Relaxed structures from a DFT study of a vacancy of S in free-standing monolayer 2H-MoS2

They can include metastable forms and reference structures, such as a clean host or a free molecule. Learned potentials proposed many of the starting structures, and made any amorphous part.

A slab (Mo36S71, charge +2), relaxed in r2SCAN+rVV10:
107
Lattice="19.0338 0 0 -9.5169 16.4837 0 0 0 19" pbc="T T F"
S -0.001 1.831 7.886
S 3.161 1.854 7.931
S 15.871 1.854 7.931
S -1.602 4.557 7.931
S 1.6 4.557 7.931
S -7.957 15.565 7.931
S 7.955 15.565 7.931
S 6.34 1.84 7.989
S 9.516 1.838 7.997
S 12.693 1.84 7.989
S 4.762 4.581 7.99
S 7.931 4.583 8.004
S 11.102 4.583 8.004
S 14.271 4.581 7.99
S -3.178 7.317 7.989
S -0.001 7.318 7.97
S 3.177 7.317 7.989
S 6.348 7.324 8.004
S 9.517 7.326 8.012
S 12.685 7.324 8.005
S -4.765 10.069 7.997
S -1.59 10.069 7.983
S 1.589 10.069 7.983
S 4.764 10.069 7.997
S 7.934 10.07 8.004
S 11.1 10.07 8.004
S -6.355 12.82 7.989
S -3.178 12.819 7.983
S 0 12.82 7.98
S 3.177 12.819 7.983
S 6.354 12.82 7.989
S 9.517 12.815 7.99
S -4.765 15.571 7.97
S -1.588 15.572 7.983
S 1.587 15.572 7.983
S 4.764 15.571 7.97
Mo 3.138 0.019 9.491
Mo 6.333 0.003 9.531
Mo 9.517 0 9.539
Mo 12.7 0.003 9.53
Mo 15.895 0.019 9.491
Mo -0.001 0.051 9.454
Mo -1.543 2.721 9.454
Mo 1.541 2.721 9.454
Mo 4.737 2.744 9.532
Mo 14.295 2.744 9.533
Mo -3.16 5.478 9.533
Mo -0.001 5.455 9.491
Mo 3.159 5.477 9.532
Mo -1.584 8.23 9.531
Mo 1.583 8.23 9.53
Mo -3.173 10.988 9.539
Mo 0 10.986 9.532
Mo 3.172 10.988 9.539
Mo -4.767 13.745 9.531
Mo -1.589 13.737 9.532
Mo 1.588 13.737 9.532
Mo 4.766 13.744 9.53
Mo -7.939 13.755 9.533
Mo 7.938 13.755 9.532
Mo 7.925 2.747 9.55
Mo 11.108 2.747 9.55
Mo 6.338 5.49 9.556
Mo 9.516 5.492 9.562
Mo 12.695 5.491 9.556
Mo -4.756 8.237 9.551
Mo 4.755 8.237 9.55
Mo 7.929 8.242 9.562
Mo 11.104 8.242 9.562
Mo -6.348 10.993 9.551
Mo 6.347 10.993 9.55
Mo 9.517 10.996 9.556
S 3.077 1.827 11.041
S 15.955 1.827 11.041
S -1.536 4.498 11.041
S 1.535 4.498 11.041
S -7.975 15.651 11.041
S 7.974 15.651 11.041
S 6.321 1.825 11.088
S 9.516 1.825 11.099
S 12.712 1.825 11.088
S 4.738 4.567 11.091
S 7.924 4.572 11.109
S 11.109 4.572 11.109
S 14.295 4.567 11.091
S -3.156 7.309 11.088
S 0 7.287 11.069
S 3.155 7.308 11.087
S 6.336 7.323 11.109
S 9.516 7.326 11.114
S 12.697 7.324 11.11
S -4.754 10.076 11.099
S -1.582 10.066 11.086
S 1.582 10.065 11.086
S 4.753 10.076 11.099
S 7.928 10.081 11.109
S 11.105 10.081 11.11
S -6.351 12.844 11.088
S -3.177 12.828 11.086
S 0 12.82 11.084
S 3.176 12.827 11.086
S 6.35 12.843 11.088
S 9.516 12.843 11.091
S -4.792 15.587 11.069
S -1.595 15.568 11.086
S 1.594 15.567 11.086
S 4.791 15.586 11.069

A slab (Mo36S71, charge +2, net moment 2 μB), relaxed in r2SCAN+rVV10:
107
Lattice="19.0338 0 0 -9.5169 16.4837 0 0 0 19" pbc="T T F"
S 3.176 1.859 7.914
S 15.858 1.859 7.913
S -1.612 4.568 7.913
S 1.612 4.568 7.913
S -7.953 15.55 7.914
S 7.953 15.55 7.914
S 0 1.831 7.955
S 6.344 1.84 7.962
S 9.517 1.837 7.971
S 12.69 1.84 7.962
S 4.765 4.582 7.966
S 7.932 4.582 7.974
S 11.101 4.582 7.974
S 14.268 4.582 7.966
S -3.18 7.321 7.961
S 0 7.316 7.95
S 3.18 7.321 7.962
S 6.348 7.325 7.974
S 9.517 7.326 7.979
S 12.685 7.325 7.974
S -4.764 10.07 7.971
S -1.589 10.068 7.964
S 1.589 10.068 7.964
S 4.764 10.07 7.971
S 7.933 10.07 7.975
S 11.1 10.07 7.975
S -6.353 12.816 7.962
S -3.178 12.82 7.964
S 0 12.82 7.966
S 3.178 12.82 7.964
S 6.353 12.816 7.962
S 9.517 12.812 7.966
S -4.767 15.572 7.951
S -1.589 15.573 7.964
S 1.589 15.573 7.964
S 4.767 15.572 7.951
Mo 1.588 2.748 9.447
Mo 17.445 2.749 9.448
Mo -9.517 16.481 9.448
Mo 3.135 0.021 9.474
Mo 6.333 0.007 9.512
Mo 9.517 0.003 9.52
Mo 12.701 0.008 9.512
Mo 15.899 0.021 9.474
Mo 4.75 2.748 9.515
Mo 7.927 2.749 9.525
Mo 11.107 2.749 9.525
Mo 14.284 2.748 9.514
Mo -3.169 5.487 9.514
Mo 0 5.451 9.473
Mo 3.169 5.487 9.514
Mo 6.345 5.494 9.528
Mo 9.517 5.494 9.532
Mo 12.688 5.495 9.528
Mo -1.588 8.228 9.511
Mo 1.587 8.227 9.511
Mo 4.759 8.237 9.525
Mo 7.931 8.241 9.532
Mo 11.103 8.241 9.532
Mo 14.275 8.237 9.525
Mo -3.176 10.987 9.519
Mo 0 10.983 9.516
Mo 3.175 10.987 9.52
Mo 6.348 10.991 9.525
Mo 9.517 10.988 9.529
Mo 12.685 10.991 9.525
Mo -7.936 13.743 9.515
Mo -4.771 13.742 9.512
Mo -1.591 13.739 9.516
Mo 1.591 13.739 9.516
Mo 4.771 13.742 9.512
Mo 7.936 13.743 9.515
S 3.108 1.836 11.034
S 15.925 1.836 11.034
S -1.559 4.521 11.033
S 1.558 4.521 11.033
S 0 7.282 11.048
S -7.967 15.62 11.034
S -4.796 15.589 11.049
S 4.796 15.59 11.048
S 7.967 15.621 11.034
S 6.332 1.83 11.072
S 9.517 1.831 11.077
S 12.702 1.83 11.072
S 4.751 4.574 11.074
S 7.928 4.576 11.084
S 11.105 4.576 11.084
S 14.282 4.574 11.073
S -3.165 7.315 11.072
S 3.165 7.315 11.072
S 6.341 7.325 11.084
S 9.517 7.326 11.087
S 12.692 7.325 11.084
S -4.758 10.073 11.076
S -1.585 10.062 11.067
S 1.585 10.062 11.067
S 4.758 10.073 11.077
S 7.93 10.076 11.084
S 11.104 10.076 11.084
S -6.35 12.832 11.073
S -3.181 12.827 11.067
S 0 12.82 11.066
S 3.181 12.827 11.067
S 6.35 12.832 11.073
S 9.517 12.828 11.074
S -1.596 15.572 11.067
S 1.597 15.572 11.067

A slab (Mo36S71, charge +1, net moment 1 μB), relaxed in r2SCAN+rVV10:
107
Lattice="19.0338 0 0 -9.5169 16.4837 0 0 0 19" pbc="T T F"
S 0 1.831 7.885
S 3.165 1.854 7.928
S 15.869 1.854 7.928
S -1.602 4.561 7.927
S 1.603 4.561 7.928
S -7.954 15.562 7.928
S 7.954 15.562 7.928
S 6.342 1.839 7.986
S 9.517 1.837 7.995
S 12.692 1.839 7.985
S 4.764 4.581 7.986
S 7.932 4.582 8.001
S 11.102 4.582 8.001
S 14.27 4.581 7.986
S -3.178 7.32 7.985
S 0 7.322 7.967
S 3.178 7.32 7.985
S 6.349 7.325 8.001
S 9.517 7.326 8.009
S 12.685 7.325 8.001
S -4.764 10.07 7.995
S -1.589 10.071 7.982
S 1.589 10.071 7.982
S 4.764 10.07 7.995
S 7.934 10.07 8.001
S 11.101 10.07 8.001
S -6.353 12.818 7.986
S -3.176 12.819 7.983
S 0 12.82 7.981
S 3.176 12.819 7.983
S 6.353 12.818 7.985
S 9.517 12.814 7.986
S -4.762 15.569 7.968
S -1.587 15.572 7.983
S 1.587 15.572 7.983
S 4.762 15.569 7.967
Mo 0 0.048 9.449
Mo -1.544 2.722 9.449
Mo 1.544 2.723 9.449
Mo 3.139 0.019 9.489
Mo 6.334 0.003 9.531
Mo 9.517 0.001 9.541
Mo 12.7 0.003 9.531
Mo 15.895 0.019 9.489
Mo 4.74 2.745 9.53
Mo 7.926 2.747 9.55
Mo 11.108 2.747 9.55
Mo 14.295 2.745 9.529
Mo -3.161 5.479 9.529
Mo 0 5.456 9.488
Mo 3.161 5.479 9.53
Mo -4.756 8.237 9.549
Mo -1.584 8.231 9.53
Mo 1.584 8.231 9.531
Mo 4.756 8.237 9.55
Mo -6.347 10.993 9.55
Mo -3.173 10.988 9.54
Mo 0 10.986 9.535
Mo 3.173 10.988 9.541
Mo 6.348 10.993 9.55
Mo -4.767 13.743 9.531
Mo -1.589 13.738 9.535
Mo 1.589 13.738 9.535
Mo 4.767 13.743 9.531
Mo -7.938 13.753 9.53
Mo 7.939 13.753 9.53
Mo 6.34 5.491 9.554
Mo 9.517 5.493 9.561
Mo 12.695 5.491 9.553
Mo 7.93 8.242 9.561
Mo 11.105 8.242 9.561
Mo 9.517 10.995 9.554
S 3.081 1.829 11.04
S 15.953 1.829 11.04
S -1.538 4.501 11.04
S 1.539 4.501 11.04
S -7.974 15.648 11.04
S 7.974 15.648 11.04
S 6.322 1.827 11.09
S 9.517 1.827 11.101
S 12.713 1.827 11.09
S 4.739 4.568 11.092
S 7.925 4.573 11.111
S 11.109 4.573 11.11
S 14.295 4.567 11.091
S -3.157 7.308 11.089
S 0 7.287 11.069
S 3.157 7.308 11.09
S 6.337 7.323 11.111
S 9.517 7.326 11.115
S 12.697 7.323 11.11
S -4.754 10.075 11.101
S -1.583 10.065 11.089
S 1.583 10.065 11.089
S 4.755 10.075 11.101
S 7.929 10.081 11.111
S 11.105 10.081 11.111
S -6.352 12.842 11.09
S -3.178 12.827 11.089
S 0 12.82 11.089
S 3.178 12.827 11.089
S 6.352 12.843 11.09
S 9.517 12.842 11.092
S -4.792 15.587 11.069
S -1.595 15.569 11.089
S 1.595 15.569 11.089
S 4.793 15.587 11.069

A slab (Mo36S71, charge +1, net moment 3 μB), relaxed in r2SCAN+rVV10:
107
Lattice="19.0338 0 0 -9.5169 16.4837 0 0 0 19" pbc="T T F"
S 3.236 1.827 7.889
S 15.798 1.827 7.89
S -1.601 4.607 7.908
S 1.601 4.607 7.908
S -7.952 15.545 7.934
S 7.951 15.545 7.934
S 0 1.838 7.981
S 6.368 1.83 7.967
S 9.517 1.831 7.98
S 12.666 1.83 7.967
S 4.778 4.588 7.965
S 7.94 4.583 7.985
S 11.094 4.583 7.985
S 14.256 4.587 7.965
S -3.187 7.336 7.97
S 0 7.344 7.961
S 3.187 7.337 7.97
S 6.353 7.332 7.99
S 9.517 7.332 7.996
S 12.681 7.332 7.99
S -4.766 10.078 7.99
S -1.589 10.077 7.981
S 1.589 10.077 7.981
S 4.766 10.078 7.99
S 7.936 10.074 7.998
S 11.098 10.074 7.998
S -6.352 12.815 7.984
S -3.174 12.815 7.981
S 0 12.818 7.982
S 3.174 12.815 7.981
S 6.352 12.815 7.984
S 9.517 12.814 7.992
S -4.75 15.557 7.961
S -1.581 15.562 7.976
S 1.581 15.562 7.976
S 4.75 15.557 7.961
Mo 1.671 2.723 9.394
Mo 17.362 2.723 9.395
Mo 0 0.013 9.467
Mo 3.154 0.011 9.482
Mo 6.347 -0.001 9.522
Mo 9.517 0 9.535
Mo 12.687 -0.001 9.522
Mo 15.879 0.011 9.482
Mo 4.769 2.745 9.508
Mo 7.933 2.746 9.536
Mo 11.101 2.746 9.537
Mo 14.264 2.744 9.508
Mo -3.167 5.487 9.504
Mo 0 5.489 9.479
Mo 3.167 5.487 9.504
Mo 6.351 5.492 9.536
Mo 9.517 5.498 9.547
Mo 12.683 5.492 9.537
Mo -4.761 8.245 9.541
Mo -1.593 8.234 9.526
Mo 1.593 8.234 9.525
Mo 4.761 8.245 9.541
Mo -3.172 10.987 9.541
Mo 0 10.988 9.537
Mo 3.172 10.987 9.541
Mo 6.35 10.992 9.549
Mo 12.684 10.992 9.549
Mo -7.932 13.745 9.538
Mo -4.763 13.739 9.531
Mo -1.589 13.734 9.535
Mo 1.589 13.734 9.535
Mo 4.763 13.739 9.531
Mo 7.932 13.745 9.538
Mo 7.93 8.243 9.553
Mo 11.103 8.243 9.553
Mo 9.517 10.994 9.555
S 3.134 1.828 11.039
S 15.9 1.827 11.04
S -1.563 4.5 11.01
S 1.564 4.501 11.009
S -7.959 15.633 11.047
S 7.959 15.633 11.047
S 6.337 1.828 11.079
S 9.517 1.828 11.094
S 12.697 1.828 11.079
S 4.749 4.57 11.069
S 7.929 4.575 11.097
S 11.104 4.575 11.098
S 14.285 4.569 11.07
S -3.167 7.306 11.08
S 0 7.297 11.061
S 3.167 7.306 11.079
S 6.34 7.321 11.1
S 9.517 7.326 11.109
S 12.694 7.321 11.1
S -4.757 10.074 11.1
S -1.585 10.063 11.09
S 1.585 10.063 11.09
S 4.757 10.073 11.1
S 7.93 10.076 11.11
S 11.104 10.076 11.111
S -6.346 12.835 11.095
S -3.177 12.825 11.092
S 0 12.82 11.092
S 3.177 12.824 11.092
S 6.346 12.835 11.095
S 9.517 12.836 11.098
S -4.783 15.585 11.062
S -1.592 15.568 11.087
S 1.592 15.568 11.087
S 4.783 15.584 11.062

A slab (Mo36S71), relaxed in r2SCAN+rVV10:
107
Lattice="19.0338 0 0 -9.5169 16.4837 0 0 0 19" pbc="T T F"
S 0.001 1.831 7.867
S 3.166 1.853 7.931
S 15.869 1.853 7.93
S -1.602 4.562 7.931
S 1.601 4.56 7.932
S -7.953 15.563 7.932
S 7.954 15.563 7.931
S 6.344 1.839 7.993
S 9.517 1.837 8.007
S 12.69 1.839 7.993
S 4.765 4.582 7.993
S 7.933 4.582 8.015
S 11.101 4.582 8.015
S 14.269 4.583 7.993
S -3.179 7.321 7.994
S 0 7.327 7.974
S 3.178 7.32 7.993
S 6.348 7.326 8.015
S 9.517 7.326 8.023
S 12.685 7.326 8.015
S -4.764 10.07 8.008
S -1.589 10.072 7.996
S 1.589 10.072 7.996
S 4.763 10.07 8.008
S 7.932 10.07 8.015
S 11.101 10.07 8.015
S -6.352 12.817 7.993
S -3.175 12.818 7.995
S 0 12.82 7.997
S 3.175 12.818 7.995
S 6.352 12.817 7.993
S 9.517 12.813 7.993
S -4.758 15.567 7.973
S -1.585 15.571 7.995
S 1.586 15.571 7.995
S 4.758 15.567 7.973
Mo 0.001 0.061 9.443
Mo -1.533 2.716 9.442
Mo 1.533 2.715 9.444
Mo 3.14 0.018 9.491
Mo 6.334 0.005 9.541
Mo 12.7 0.005 9.541
Mo 15.894 0.019 9.49
Mo 4.736 2.747 9.534
Mo 14.298 2.747 9.534
Mo -3.162 5.475 9.534
Mo 0 5.456 9.491
Mo 3.161 5.474 9.534
Mo -1.585 8.229 9.542
Mo 1.585 8.229 9.542
Mo -4.768 13.743 9.542
Mo -1.589 13.738 9.55
Mo 1.589 13.738 9.55
Mo 4.768 13.743 9.541
Mo -7.942 13.755 9.534
Mo 7.942 13.756 9.534
Mo 9.517 0.001 9.555
Mo 7.924 2.746 9.563
Mo 11.11 2.746 9.563
Mo 6.339 5.491 9.566
Mo 9.517 5.493 9.576
Mo 12.695 5.491 9.566
Mo -4.755 8.236 9.564
Mo 4.754 8.236 9.563
Mo 7.929 8.242 9.576
Mo 11.104 8.242 9.576
Mo -6.347 10.995 9.563
Mo -3.174 10.988 9.555
Mo 0 10.985 9.55
Mo 3.174 10.988 9.555
Mo 6.347 10.995 9.563
Mo 9.517 10.996 9.566
S 3.073 1.828 11.045
S 15.961 1.828 11.044
S -1.534 4.493 11.044
S 1.534 4.493 11.045
S -7.977 15.655 11.045
S 7.978 15.656 11.045
S 6.315 1.828 11.102
S 9.517 1.828 11.115
S 12.72 1.829 11.102
S 4.735 4.565 11.104
S 7.923 4.572 11.125
S 11.111 4.572 11.125
S 14.299 4.565 11.103
S -3.155 7.301 11.103
S 0 7.28 11.076
S 3.155 7.3 11.103
S 6.335 7.322 11.125
S 9.517 7.326 11.133
S 12.698 7.322 11.126
S -4.756 10.075 11.116
S -1.583 10.061 11.103
S 1.584 10.061 11.103
S 4.756 10.075 11.116
S 7.929 10.083 11.125
S 11.104 10.084 11.125
S -6.358 12.848 11.102
S -3.181 12.828 11.103
S 0 12.82 11.104
S 3.181 12.829 11.103
S 6.357 12.848 11.102
S 9.517 12.848 11.103
S -4.797 15.59 11.075
S -1.597 15.571 11.103
S 1.598 15.571 11.103
S 4.798 15.59 11.075

A slab (Mo36S71, charge +1, net moment 1 μB), relaxed in HSE06:
107
Lattice="18.902 0 0 -9.451 16.3696 0 0 0 19" pbc="T T F"
S 0 1.818 7.949
S 3.152 1.847 7.922
S 15.751 1.847 7.922
S -1.6 4.533 7.922
S 1.601 4.533 7.922
S -7.9 15.445 7.922
S 7.9 15.444 7.922
S 6.301 1.827 7.966
S 9.451 1.824 7.973
S 12.601 1.827 7.966
S 4.733 4.551 7.971
S 7.878 4.551 7.978
S 11.024 4.551 7.978
S 14.17 4.551 7.971
S -3.157 7.271 7.966
S 0 7.265 7.957
S 3.158 7.271 7.966
S 6.305 7.275 7.978
S 9.451 7.275 7.982
S 12.597 7.275 7.978
S -4.73 10 7.973
S -1.578 9.999 7.964
S 1.578 9.999 7.964
S 4.731 10 7.973
S 7.878 10 7.978
S 11.024 10 7.978
S -6.307 12.727 7.966
S -3.155 12.731 7.964
S 0 12.731 7.964
S 3.155 12.731 7.964
S 6.308 12.727 7.966
S 9.451 12.723 7.971
S -4.734 15.465 7.956
S -1.577 15.464 7.964
S 1.577 15.464 7.964
S 4.734 15.465 7.957
Mo 0 0 9.451
Mo 3.114 0.021 9.476
Mo 6.292 0.006 9.508
Mo 9.451 0.001 9.514
Mo 12.61 0.006 9.508
Mo 15.788 0.021 9.476
Mo -1.574 2.727 9.451
Mo 1.575 2.728 9.45
Mo 4.718 2.728 9.512
Mo 7.873 2.73 9.522
Mo 11.029 2.73 9.522
Mo 14.185 2.728 9.513
Mo -3.146 5.449 9.513
Mo 0 5.414 9.476
Mo 3.146 5.449 9.512
Mo 6.301 5.456 9.526
Mo 9.451 5.456 9.529
Mo 12.601 5.456 9.526
Mo -1.576 8.173 9.508
Mo 1.576 8.174 9.508
Mo 4.726 8.181 9.522
Mo 7.876 8.184 9.529
Mo 11.027 8.184 9.529
Mo 14.177 8.181 9.522
Mo -3.152 10.912 9.514
Mo 0 10.909 9.51
Mo 3.152 10.912 9.514
Mo 6.304 10.914 9.522
Mo 9.451 10.913 9.526
Mo 12.599 10.914 9.522
Mo -7.88 13.648 9.512
Mo -4.735 13.646 9.508
Mo -1.578 13.643 9.51
Mo 1.579 13.643 9.51
Mo 4.735 13.646 9.508
Mo 7.88 13.648 9.512
S 3.091 1.822 11.026
S 15.811 1.821 11.027
S -1.548 4.494 11.026
S 1.549 4.494 11.026
S 0 7.238 11.04
S -7.908 15.51 11.026
S -4.757 15.478 11.04
S 4.757 15.478 11.04
S 7.908 15.51 11.026
S 6.29 1.815 11.062
S 9.451 1.816 11.067
S 12.612 1.815 11.062
S 4.72 4.543 11.064
S 7.874 4.544 11.075
S 11.028 4.544 11.075
S 14.183 4.543 11.065
S -3.142 7.267 11.062
S 3.143 7.268 11.062
S 6.298 7.275 11.075
S 9.451 7.275 11.078
S 12.605 7.275 11.075
S -4.723 10.005 11.067
S -1.573 9.996 11.057
S 1.573 9.996 11.057
S 4.723 10.005 11.067
S 7.875 10.006 11.075
S 11.028 10.006 11.075
S -6.303 12.742 11.062
S -3.155 12.737 11.057
S 0 12.731 11.056
S 3.156 12.737 11.057
S 6.303 12.742 11.062
S 9.451 12.739 11.064
S -1.583 15.461 11.057
S 1.583 15.461 11.057

A slab (Mo36S71), relaxed in HSE06:
107
Lattice="18.902 0 0 -9.451 16.3696 0 0 0 19" pbc="T T F"
S 0 1.819 7.882
S 3.141 1.843 7.942
S 15.761 1.843 7.941
S -1.592 4.527 7.941
S 1.59 4.526 7.942
S -7.901 15.457 7.943
S 7.902 15.457 7.942
S 6.299 1.827 7.999
S 9.451 1.825 8.011
S 12.603 1.827 7.999
S 4.731 4.55 8
S 7.878 4.55 8.018
S 11.025 4.55 8.018
S 14.171 4.55 7.999
S -3.157 7.27 7.999
S 0 7.275 7.98
S 3.156 7.269 7.999
S 6.304 7.275 8.018
S 9.451 7.275 8.024
S 12.598 7.275 8.018
S -4.731 10 8.011
S -1.578 10.002 8
S 1.578 10.002 7.999
S 4.731 10 8.011
S 7.878 10 8.018
S 11.024 10 8.018
S -6.309 12.729 7.999
S -3.153 12.73 8
S 0 12.732 8
S 3.154 12.73 8
S 6.309 12.73 7.999
S 9.451 12.726 8
S -4.726 15.46 7.981
S -1.575 15.464 8
S 1.575 15.464 8
S 4.726 15.46 7.98
Mo 0 0.061 9.448
Mo -1.523 2.698 9.447
Mo 1.522 2.697 9.448
Mo 3.118 0.019 9.493
Mo 6.29 0.005 9.539
Mo 12.612 0.005 9.538
Mo 15.784 0.019 9.492
Mo 4.704 2.729 9.535
Mo 14.199 2.729 9.533
Mo -3.14 5.437 9.534
Mo -0.001 5.419 9.492
Mo 3.139 5.437 9.534
Mo -1.574 8.173 9.539
Mo 1.574 8.173 9.538
Mo 0 10.909 9.546
Mo -4.735 13.648 9.539
Mo -1.578 13.643 9.546
Mo 1.579 13.643 9.546
Mo 4.735 13.648 9.539
Mo -7.887 13.66 9.534
Mo 7.888 13.66 9.534
Mo 9.451 0.002 9.551
Mo 7.869 2.728 9.559
Mo 11.033 2.728 9.558
Mo 6.296 5.453 9.562
Mo 9.451 5.455 9.57
Mo 12.606 5.454 9.561
Mo -4.722 8.179 9.559
Mo 4.722 8.179 9.558
Mo 7.875 8.185 9.57
Mo 11.027 8.185 9.57
Mo -6.304 10.919 9.559
Mo -3.152 10.912 9.551
Mo 3.152 10.912 9.55
Mo 6.304 10.919 9.558
Mo 9.451 10.919 9.561
S 3.054 1.815 11.041
S 15.848 1.815 11.039
S -1.524 4.466 11.039
S 1.523 4.466 11.04
S -7.921 15.545 11.041
S 7.92 15.546 11.04
S 6.273 1.816 11.092
S 9.452 1.816 11.103
S 12.63 1.816 11.091
S 4.704 4.535 11.095
S 7.869 4.542 11.112
S 11.033 4.542 11.112
S 14.198 4.535 11.094
S 0 7.232 11.065
S -3.134 7.252 11.092
S 3.134 7.252 11.092
S 6.292 7.272 11.112
S 9.451 7.275 11.118
S 12.609 7.272 11.112
S -4.723 10.005 11.103
S -1.573 9.992 11.091
S 1.573 9.992 11.091
S 4.723 10.005 11.103
S 7.875 10.012 11.112
S 11.027 10.012 11.112
S -3.159 12.739 11.091
S 0 12.732 11.092
S 3.159 12.739 11.091
S -6.312 12.757 11.092
S 6.312 12.757 11.092
S 9.451 12.756 11.095
S -4.762 15.481 11.066
S -1.586 15.463 11.091
S 1.587 15.464 11.091
S 4.763 15.482 11.065

A slab (Mo36S71, charge +2), relaxed in HSE06:
107
Lattice="18.902 0 0 -9.451 16.3696 0 0 0 19" pbc="T T F"
S 0 1.818 7.909
S 3.142 1.844 7.934
S 15.76 1.844 7.932
S -1.593 4.526 7.932
S 1.594 4.526 7.933
S -7.903 15.454 7.934
S 7.903 15.453 7.933
S 6.297 1.828 7.984
S 9.451 1.826 7.987
S 12.604 1.828 7.982
S 4.73 4.549 7.986
S 14.172 4.549 7.985
S 7.877 4.551 7.995
S 11.025 4.552 7.995
S -3.157 7.267 7.982
S 0 7.266 7.966
S 3.157 7.267 7.983
S 6.306 7.273 7.995
S 9.451 7.275 8.002
S 12.596 7.273 7.994
S -4.732 9.999 7.987
S -1.579 9.999 7.974
S 1.579 9.999 7.974
S 4.732 9.999 7.987
S 7.88 9.999 7.995
S 11.022 9.999 7.995
S -6.31 12.729 7.984
S -3.155 12.73 7.975
S 0 12.731 7.97
S 3.155 12.73 7.974
S 6.311 12.729 7.983
S 9.451 12.726 7.986
S -4.733 15.464 7.968
S -1.577 15.464 7.975
S 1.576 15.464 7.974
S 4.733 15.464 7.966
Mo 0 0.035 9.456
Mo 3.118 0.018 9.485
Mo 6.291 0.002 9.517
Mo 9.451 0 9.523
Mo 12.61 0.002 9.516
Mo 15.784 0.018 9.484
Mo -1.544 2.709 9.454
Mo 1.544 2.71 9.455
Mo 4.711 2.724 9.524
Mo 7.873 2.729 9.535
Mo 11.029 2.729 9.534
Mo 14.191 2.724 9.523
Mo -3.14 5.444 9.523
Mo 0 5.418 9.484
Mo 3.14 5.445 9.524
Mo 6.296 5.453 9.542
Mo 9.451 5.454 9.546
Mo 12.606 5.453 9.541
Mo -4.725 8.181 9.534
Mo -1.573 8.175 9.516
Mo 1.573 8.175 9.516
Mo 4.725 8.181 9.535
Mo 7.874 8.185 9.546
Mo 11.028 8.184 9.546
Mo -3.15 10.912 9.523
Mo 0 10.91 9.515
Mo 3.15 10.912 9.523
Mo 6.303 10.914 9.535
Mo 9.451 10.918 9.542
Mo 12.598 10.914 9.535
Mo -4.732 13.647 9.517
Mo -1.577 13.642 9.516
Mo 1.577 13.642 9.515
Mo 4.733 13.647 9.516
Mo -7.88 13.655 9.524
Mo 7.88 13.655 9.524
S 3.071 1.815 11.026
S 15.83 1.815 11.024
S -1.533 4.479 11.024
S 1.533 4.48 11.025
S 0 7.244 11.049
S -7.913 15.53 11.026
S 4.752 15.475 11.05
S 7.912 15.529 11.025
S 6.286 1.811 11.068
S 9.451 1.812 11.076
S 12.616 1.811 11.066
S 4.711 4.539 11.071
S 7.872 4.541 11.088
S 11.031 4.541 11.087
S 14.191 4.538 11.07
S -3.136 7.265 11.066
S 3.136 7.266 11.067
S 6.294 7.274 11.088
S 9.451 7.274 11.091
S 12.609 7.274 11.087
S -4.72 10.006 11.076
S -1.571 9.998 11.064
S 1.571 9.999 11.064
S 4.72 10.006 11.076
S 7.873 10.009 11.088
S 11.029 10.009 11.088
S -6.301 12.747 11.068
S -3.152 12.737 11.064
S 0 12.731 11.061
S 3.152 12.737 11.064
S 6.301 12.748 11.067
S 9.451 12.747 11.071
S -4.752 15.475 11.051
S -1.581 15.458 11.064
S 1.581 15.458 11.064

A slab (Mo36S71, charge -1, net moment 1 μB), relaxed in r2SCAN+rVV10:
107
Lattice="19.0338 0 0 -9.5169 16.4837 0 0 0 19" pbc="T T F"
S 0 1.845 7.867
S 3.202 1.834 7.911
S 15.831 1.834 7.913
S -1.594 4.584 7.932
S 1.594 4.585 7.931
S -7.952 15.573 7.943
S 7.951 15.573 7.944
S 6.356 1.832 7.988
S 9.517 1.833 8.006
S 12.678 1.833 7.991
S 4.767 4.583 7.989
S 7.934 4.583 8.013
S 11.1 4.583 8.014
S 14.267 4.583 7.992
S -3.177 7.326 8
S 0 7.327 7.987
S 3.177 7.327 7.998
S 6.348 7.332 8.018
S 9.517 7.333 8.026
S 12.686 7.331 8.019
S -4.763 10.074 8.017
S -1.588 10.07 8.007
S 1.588 10.071 8.007
S 4.763 10.075 8.017
S 7.933 10.079 8.023
S 11.101 10.079 8.023
S -6.353 12.823 8.002
S -3.171 12.813 8.003
S 0 12.815 8.005
S 3.171 12.814 8.003
S 6.352 12.824 8.003
S 9.517 12.826 8.005
S -4.747 15.558 7.974
S -1.581 15.563 7.997
S 1.582 15.564 7.998
S 4.747 15.559 7.976
Mo 1.591 2.695 9.413
Mo 17.444 2.694 9.415
Mo 3.159 0.014 9.493
Mo 6.342 0 9.541
Mo 12.691 0.001 9.543
Mo 15.874 0.015 9.496
Mo 0 0.088 9.459
Mo 4.749 2.739 9.525
Mo 14.285 2.739 9.528
Mo -3.163 5.476 9.531
Mo 0.001 5.463 9.506
Mo 3.163 5.476 9.529
Mo -4.761 13.742 9.548
Mo 4.761 13.742 9.549
Mo -7.941 13.766 9.543
Mo 7.941 13.766 9.543
Mo 7.928 2.745 9.56
Mo 11.106 2.745 9.562
Mo 6.341 5.491 9.562
Mo 9.517 5.495 9.574
Mo 12.693 5.491 9.564
Mo -4.754 8.238 9.569
Mo -1.584 8.231 9.553
Mo 1.584 8.231 9.553
Mo 4.754 8.238 9.568
Mo 7.929 8.248 9.579
Mo 11.104 8.247 9.579
Mo -6.347 11.001 9.571
Mo -3.171 10.988 9.565
Mo 0 10.984 9.562
Mo 3.172 10.988 9.565
Mo 6.347 11.002 9.571
Mo 9.517 11.005 9.574
Mo -1.587 13.735 9.556
Mo 1.587 13.735 9.557
Mo 0 16.481 9.556
S -1.547 4.472 11.035
S 1.549 4.472 11.034
S 3.096 1.819 11.051
S 6.321 1.827 11.1
S 9.516 1.827 11.115
S 12.712 1.828 11.102
S 15.939 1.82 11.054
S 4.736 4.56 11.095
S 7.923 4.572 11.121
S 11.11 4.573 11.123
S 14.298 4.56 11.097
S -3.156 7.296 11.108
S 0 7.281 11.089
S 3.157 7.296 11.107
S 6.336 7.32 11.125
S 9.517 7.328 11.133
S 12.698 7.321 11.126
S -4.756 10.076 11.123
S -1.584 10.061 11.115
S 1.584 10.061 11.115
S 4.756 10.076 11.123
S 7.93 10.088 11.13
S 11.104 10.088 11.131
S -3.178 12.828 11.111
S 0 12.82 11.113
S 3.178 12.828 11.112
S -6.356 12.855 11.11
S 6.356 12.855 11.11
S 9.517 12.86 11.112
S -4.785 15.587 11.079
S -1.595 15.57 11.107
S 1.594 15.57 11.108
S 4.785 15.587 11.081
S -7.971 15.674 11.055
S 7.972 15.674 11.055
